Relaxed structures: Im-3m V(100) on Fm-3m ZrN(100)

5 cells of V(100) on 4 of ZrN(100), with [012] along [011]; the film is strained by −2.8% and −2.8% in the plane and +2.9% along its normal. The learned potential PET-MAD placed the film on the substrate, for up to three pairs of terminations. DFT then relaxed up to 6 Å on each side of the interface, with the rest of the substrate held and the rest of the film rigid, and the same atoms of each slab alone.

The interface (N24V40Zr24), relaxed in r2SCAN+rVV10:
88
Lattice="6.4773 0 0 0 6.4773 0 0 0 38.4" pbc="T T F"
N 0.004 0.001 7.075
N 3.243 0.001 7.075
N 0.004 3.24 7.075
N 3.243 3.24 7.075
Zr 1.621 1.62 7.279
Zr 4.859 1.62 7.279
Zr 1.621 4.858 7.279
Zr 4.859 4.858 7.279
N 1.621 1.619 9.431
N 4.86 1.619 9.431
N 1.621 4.857 9.431
N 4.86 4.857 9.431
Zr -0.001 3.237 9.463
Zr 3.238 3.237 9.463
Zr -0.001 6.476 9.463
Zr 3.238 6.476 9.463
N 0 0 11.74
N 3.239 0 11.74
Zr 1.619 1.619 11.74
Zr 4.858 1.619 11.74
N 0 3.239 11.74
N 3.239 3.239 11.74
Zr 1.619 4.858 11.74
Zr 4.858 4.858 11.74
Zr 0 0 14.03
Zr 3.239 0 14.03
N 1.619 1.619 14.03
N 4.858 1.619 14.03
Zr 0 3.239 14.03
Zr 3.239 3.239 14.03
N 1.619 4.858 14.03
N 4.858 4.858 14.03
N 3.239 0 16.324
Zr 1.616 1.624 16.33
Zr 4.863 1.623 16.33
Zr 1.615 4.854 16.33
Zr 4.862 4.853 16.33
N 0 0 16.36
N 0 3.239 16.359
N 3.239 3.239 16.36
N 1.605 1.603 18.548
N 4.842 1.634 18.547
N 1.636 4.843 18.548
N 4.873 4.875 18.548
Zr 3.239 0 18.617
Zr 0.001 0 18.669
Zr 0.001 3.239 18.673
Zr 3.239 3.238 18.668
V 1.55 1.26 20.584
V 4.5 1.689 20.584
V 1.98 4.789 20.584
V 4.928 5.217 20.583
V -0.001 3.24 21.465
V 3.24 0.001 22.012
V 5.95 1.137 22.298
V 2.102 2.709 22.298
V 4.376 3.768 22.299
V 0.532 5.34 22.299
V 1.344 0.712 23.796
V 3.954 1.898 23.796
V 2.53 4.578 23.797
V 5.142 5.764 23.796
V 0.003 3.237 24.004
V 3.244 6.476 25.293
V 5.827 1.273 25.364
V 1.969 2.581 25.364
V 4.519 3.892 25.364
V 0.661 5.201 25.364
V 1.302 0.645 26.866
V 3.893 1.941 26.866
V 0.006 3.236 26.866
V 2.597 4.532 26.866
V 5.188 5.827 26.866
V 5.834 1.292 28.428
V 1.948 2.588 28.428
V 4.539 3.883 28.428
V 0.652 5.179 28.428
V 3.243 6.474 28.428
V 1.299 0.642 29.953
V 3.89 1.938 29.953
V 0.004 3.233 29.953
V 2.595 4.529 29.953
V 5.186 5.824 29.953
V 5.829 1.288 31.353
V 1.942 2.584 31.353
V 4.533 3.879 31.353
V 0.647 5.175 31.353
V 3.238 6.47 31.353

The strained slab of Im-3m V(100) alone (V40), relaxed in r2SCAN+rVV10:
40
Lattice="6.4773 0 0 0 6.4773 0 0 0 24" pbc="T T F"
V 1.3 0.639 6.789
V 3.89 1.935 6.789
V 0.004 3.23 6.789
V 2.595 4.526 6.789
V 5.186 5.821 6.789
V 5.837 1.289 8.157
V 1.951 2.584 8.157
V 4.542 3.88 8.157
V 0.655 5.175 8.157
V 3.246 6.471 8.157
V 1.305 0.642 9.671
V 3.896 1.938 9.671
V 0.01 3.233 9.671
V 2.601 4.529 9.671
V 5.191 5.824 9.671
V 5.841 1.291 11.241
V 1.954 2.586 11.241
V 4.545 3.882 11.241
V 0.659 5.177 11.241
V 3.25 6.473 11.241
V 1.307 0.643 12.745
V 3.898 1.939 12.745
V 0.012 3.234 12.745
V 2.603 4.53 12.745
V 5.194 5.825 12.745
V 5.839 1.291 14.306
V 1.953 2.586 14.306
V 4.544 3.882 14.306
V 0.658 5.177 14.306
V 3.248 6.473 14.306
V 1.305 0.64 15.831
V 3.896 1.936 15.831
V 0.009 3.231 15.831
V 2.6 4.527 15.831
V 5.191 5.822 15.831
V 5.834 1.286 17.232
V 1.948 2.582 17.232
V 4.539 3.877 17.232
V 0.652 5.173 17.232
V 3.243 6.468 17.232
